Relaxed structures: R-3m BaGeF6(11-20) on Fm-3m Cs2SnCl6(111)

3 cells of BaGeF6(11-20) on 2 of Cs2SnCl6(111), with [0001] along [10-1]; the film is strained by +3.1% and +0.1% in the plane and −0.7% along its normal. The learned potential PET-MAD placed the film on the substrate, for up to three pairs of terminations. DFT then relaxed up to 6 Å on each side of the interface, with the rest of the substrate held and the rest of the film rigid, and the same atoms of each slab alone.

The interface (15 Ba, 48 Cl, 16 Cs, 90 F, 15 Ge and 8 Sn atoms), relaxed in r2SCAN+rVV10:
192
Lattice="7.2744 0 0 0 12.5997 0 0 0 53.76" pbc="T T F"
Cl 1.733 1.007 6.719
Cl 5.534 1.004 6.722
Cs 7.274 4.2 6.705
Cl 3.634 4.295 6.717
Cl 1.896 7.304 6.722
Cl 5.37 7.307 6.719
Cs 3.636 10.5 6.705
Cl 7.271 10.595 6.717
Sn 7.271 0.001 8.119
Sn 3.634 6.3 8.119
Cl 7.272 1.998 9.552
Cl 1.906 5.302 9.551
Cl 5.365 5.303 9.551
Cl 3.635 8.297 9.552
Cl 1.728 11.603 9.551
Cl 5.543 11.602 9.551
Cs 3.64 2.105 9.652
Cs 0.003 8.405 9.652
Cs 0 0 12.623
Cs 3.637 6.3 12.623
Cl 3.637 0.098 12.692
Cl 1.904 3.101 12.692
Cl 5.371 3.101 12.692
Cl 0 6.398 12.692
Cl 1.734 9.401 12.692
Cl 5.541 9.401 12.692
Sn 3.637 2.1 14.107
Sn 0 8.4 14.107
Cl 1.904 1.099 15.523
Cl 5.371 1.099 15.523
Cl 3.637 4.102 15.523
Cl 1.734 7.399 15.523
Cl 5.541 7.399 15.523
Cl 0 10.402 15.523
Cs 0 4.2 15.592
Cs 3.637 10.5 15.592
Cs 3.637 2.1 18.562
Cl 0 2.198 18.631
Cl 1.734 5.201 18.631
Cl 5.541 5.201 18.631
Cs 0 8.4 18.562
Cl 3.637 8.498 18.631
Cl 1.904 11.501 18.631
Cl 5.371 11.501 18.631
Sn 0 4.2 20.047
Sn 3.637 10.5 20.047
Cs 0 0 21.532
Cl 1.734 3.199 21.462
Cl 5.541 3.199 21.462
Cl 0 6.202 21.462
Cs 3.637 6.3 21.532
Cl 1.904 9.499 21.462
Cl 5.371 9.499 21.462
Cl 3.637 12.502 21.462
Cs 7.259 4.185 24.535
Cs 3.675 10.478 24.478
Cl 1.712 1.037 24.572
Cl 3.577 4.293 24.612
Cl 5.316 7.3 24.607
Cl 7.243 10.615 24.579
Cl 5.57 0.97 24.734
Cl 1.914 7.28 24.689
Sn 3.647 6.254 26.091
Sn 0.094 12.566 26.077
Cl 1.925 11.505 27.238
Cs 0.03 8.383 27.327
Cs 3.695 2.034 27.414
Cl 5.41 5.248 27.37
Cl 0.111 1.926 27.575
Cl 1.913 5.259 27.552
Cl 3.68 8.25 27.572
Cl 5.715 11.553 27.62
F 3.741 0.446 29.95
F 3.945 3.412 29.989
F 6.334 7.56 30.015
F 1.331 8.866 29.984
F 6.335 4.624 30.057
F 1.395 11.773 30.112
F 1.646 1.384 31.179
F 6.05 2.489 31.231
Ge 5.103 4.042 31.199
F 4.118 5.572 31.16
F 1.246 6.744 31.231
Ge 0.2 8.238 31.213
Ba 3.833 8.236 31.233
F 6.43 9.733 31.168
F 3.632 10.924 31.201
Ge 2.621 12.442 31.204
Ba 6.266 12.427 31.234
Ba 1.453 4.058 31.282
F 3.768 0.535 32.434
F 3.962 3.412 32.469
F 6.173 4.694 32.513
F 6.388 7.574 32.496
F 1.289 8.953 32.468
F 1.577 11.831 32.556
F 6.422 1.202 33.615
F 1.304 2.65 33.609
F 1.555 5.412 33.618
F 3.714 6.849 33.599
F 3.988 9.607 33.61
F 6.151 11.044 33.601
Ba 3.858 1.939 34.819
Ba 6.274 6.136 34.84
Ba 1.429 10.349 34.839
F 4 11.785 34.847
F 1.295 0.498 34.891
Ge 0.219 1.936 34.867
F 6.422 3.38 34.859
F 3.708 4.696 34.87
Ge 2.64 6.141 34.866
F 1.572 7.588 34.853
F 6.135 8.892 34.876
Ge 5.067 10.337 34.862
F 6.383 1.238 36.107
F 1.319 2.653 36.104
F 1.533 5.437 36.107
F 3.744 6.853 36.104
F 3.958 9.637 36.107
F 6.169 11.053 36.104
F 3.743 0.555 37.209
F 3.956 3.338 37.209
F 6.167 4.755 37.209
F 6.381 7.538 37.209
F 1.318 8.955 37.209
F 1.531 11.738 37.209
F 1.576 1.282 38.463
F 6.126 2.612 38.46
Ba 1.426 4.048 38.461
Ge 5.063 4.044 38.462
F 4 5.482 38.463
F 1.277 6.812 38.46
Ge 0.213 8.244 38.462
Ba 3.851 8.248 38.461
F 6.425 9.682 38.463
F 3.701 11.012 38.46
Ge 2.638 12.444 38.462
Ba 6.276 12.448 38.461
F 3.744 0.553 39.713
F 3.958 3.337 39.716
F 6.169 4.753 39.713
F 6.383 7.537 39.716
F 1.319 8.953 39.713
F 1.533 11.737 39.716
F 6.381 1.238 40.818
F 1.318 2.655 40.818
F 1.531 5.438 40.818
F 3.743 6.855 40.818
F 3.956 9.638 40.818
F 6.167 11.055 40.818
F 1.283 0.5 42.065
Ge 0.214 1.944 42.054
Ba 3.849 1.947 42.128
F 6.421 3.39 42.073
F 3.708 4.699 42.065
Ge 2.639 6.144 42.054
Ba 6.274 6.147 42.128
F 1.571 7.59 42.073
F 6.132 8.899 42.065
Ba 1.425 10.347 42.128
Ge 5.064 10.344 42.054
F 3.996 11.79 42.073
F 6.401 1.231 43.31
F 1.302 2.653 43.312
F 1.551 5.431 43.31
F 3.727 6.853 43.312
F 3.976 9.631 43.31
F 6.151 11.053 43.312
F 3.737 0.505 44.5
F 3.966 3.402 44.493
F 6.162 4.705 44.5
F 6.39 7.602 44.493
F 1.312 8.905 44.5
F 1.541 11.802 44.493
Ba 1.425 4.047 45.635
Ba 3.849 8.247 45.635
Ba 6.274 12.447 45.635
F 1.643 1.381 45.781
F 6.063 2.516 45.772
Ge 5.064 4.048 45.804
F 4.067 5.581 45.781
F 1.213 6.716 45.772
Ge 0.214 8.248 45.804
F 6.492 9.781 45.781
F 3.638 10.916 45.772
Ge 2.639 12.448 45.804
F 3.816 0.458 46.985
F 3.885 3.431 46.978
F 6.241 4.657 46.985
F 6.309 7.631 46.978
F 1.391 8.857 46.985
F 1.46 11.831 46.978

The strained slab of R-3m BaGeF6(11-20) alone (15 Ba, 90 F and 15 Ge atoms), relaxed in r2SCAN+rVV10:
120
Lattice="7.2744 0 0 0 12.5997 0 0 0 30.24" pbc="T T F"
F 3.814 0.455 6.597
F 3.882 3.428 6.603
F 6.238 4.654 6.598
F 6.308 7.627 6.604
F 1.389 8.855 6.596
F 1.457 11.828 6.603
F 1.64 1.378 7.799
F 6.06 2.514 7.812
Ge 5.061 4.045 7.778
F 4.065 5.578 7.798
F 1.21 6.713 7.811
Ge 0.212 8.245 7.778
F 6.49 9.778 7.799
F 3.635 10.914 7.81
Ge 2.636 12.445 7.778
Ba 1.422 4.044 7.947
Ba 3.847 8.245 7.947
Ba 6.271 12.444 7.947
F 3.734 0.504 9.082
F 3.964 3.399 9.089
F 6.159 4.703 9.082
F 6.388 7.6 9.089
F 1.309 8.903 9.083
F 1.539 11.801 9.089
F 6.398 1.227 10.273
F 1.298 2.651 10.27
F 1.548 5.427 10.273
F 3.723 6.848 10.268
F 3.973 9.626 10.274
F 6.148 11.05 10.269
F 1.281 0.496 11.517
Ge 0.211 1.941 11.528
Ba 3.847 1.945 11.457
F 6.419 3.388 11.509
F 3.705 4.696 11.517
Ge 2.636 6.142 11.528
Ba 6.272 6.145 11.457
F 1.569 7.589 11.509
F 6.131 8.895 11.517
Ba 1.422 10.345 11.457
Ge 5.061 10.341 11.528
F 3.995 11.788 11.511
F 6.379 1.236 12.765
F 1.316 2.652 12.763
F 1.53 5.436 12.765
F 3.741 6.852 12.763
F 3.954 9.636 12.765
F 6.166 11.052 12.763
F 3.739 0.554 13.867
F 3.953 3.337 13.867
F 6.164 4.754 13.867
F 6.377 7.537 13.867
F 1.315 8.954 13.867
F 1.528 11.737 13.867
F 1.572 1.281 15.122
F 6.123 2.611 15.118
Ba 1.423 4.047 15.119
Ge 5.06 4.043 15.12
F 3.997 5.481 15.122
F 1.274 6.811 15.118
Ge 0.21 8.243 15.12
Ba 3.848 8.247 15.119
F 6.422 9.681 15.122
F 3.698 11.011 15.118
Ge 2.635 12.443 15.12
Ba 6.272 12.447 15.119
F 3.741 0.552 16.372
F 3.954 3.336 16.374
F 6.166 4.752 16.372
F 6.379 7.536 16.374
F 1.316 8.952 16.372
F 1.53 11.736 16.374
F 6.377 1.237 17.476
F 1.315 2.654 17.476
F 1.528 5.437 17.476
F 3.739 6.854 17.476
F 3.953 9.637 17.476
F 6.164 11.054 17.476
F 1.28 0.498 18.723
Ge 0.211 1.943 18.712
F 6.418 3.389 18.731
F 3.704 4.698 18.723
Ge 2.635 6.143 18.712
F 1.568 7.589 18.731
F 6.129 8.898 18.723
Ge 5.06 10.343 18.712
F 3.993 11.789 18.731
Ba 3.846 1.946 18.786
Ba 6.271 6.146 18.786
Ba 1.421 10.346 18.786
F 6.398 1.23 19.968
F 1.299 2.652 19.97
F 1.548 5.43 19.968
F 3.723 6.852 19.97
F 3.973 9.63 19.968
F 6.148 11.052 19.97
F 3.734 0.504 21.158
F 3.962 3.401 21.152
F 6.159 4.704 21.158
F 6.387 7.601 21.152
F 1.309 8.904 21.158
F 1.538 11.801 21.152
Ba 1.421 4.046 22.293
Ba 3.846 8.246 22.293
Ba 6.271 12.446 22.293
F 1.639 1.38 22.439
F 6.059 2.515 22.43
F 4.064 5.58 22.439
F 1.21 6.715 22.43
F 6.489 9.78 22.439
F 3.635 10.915 22.43
Ge 5.06 4.047 22.462
Ge 0.211 8.247 22.462
Ge 2.635 12.447 22.462
F 3.813 0.456 23.644
F 3.881 3.43 23.637
F 6.238 4.656 23.644
F 6.306 7.63 23.637
F 1.388 8.856 23.644
F 1.457 11.83 23.637
